Relaxed crystal structures

Cs3Sr2F7 (I4/mmm), relaxed in r2SCAN:
{"group": "I4/mmm", "cell": {"a": 4.751, "c": 24.389}, "sites": [["Cs", "2a", 0, 0, 0], ["Cs", "4e", 0, 0, 0.1869], ["Sr", "4e", 0, 0, 0.4018], ["F", "2b", 0, 0, 0.5], ["F", "4e", 0, 0, 0.3039], ["F", "8g", 0, 0.5, 0.0964]]}

Cs3Sr2Br7 (I4/mmm), relaxed in r2SCAN:
{"group": "I4/mmm", "cell": {"a": 5.946, "c": 29.953}, "sites": [["Cs", "2a", 0, 0, 0], ["Cs", "4e", 0, 0, 0.1812], ["Sr", "4e", 0, 0, 0.3993], ["Br", "2b", 0, 0, 0.5], ["Br", "4e", 0, 0, 0.3], ["Br", "8g", 0, 0.5, 0.0962]]}

Cs3Sr2H7 (I4/mmm), relaxed in r2SCAN:
{"group": "I4/mmm", "cell": {"a": 4.842, "c": 25.503}, "sites": [["Cs", "2a", 0, 0, 0], ["Cs", "4e", 0, 0, 0.1865], ["Sr", "4e", 0, 0, 0.4041], ["H", "2b", 0, 0, 0.5], ["H", "4e", 0, 0, 0.3073], ["H", "8g", 0, 0.5, 0.0951]]}
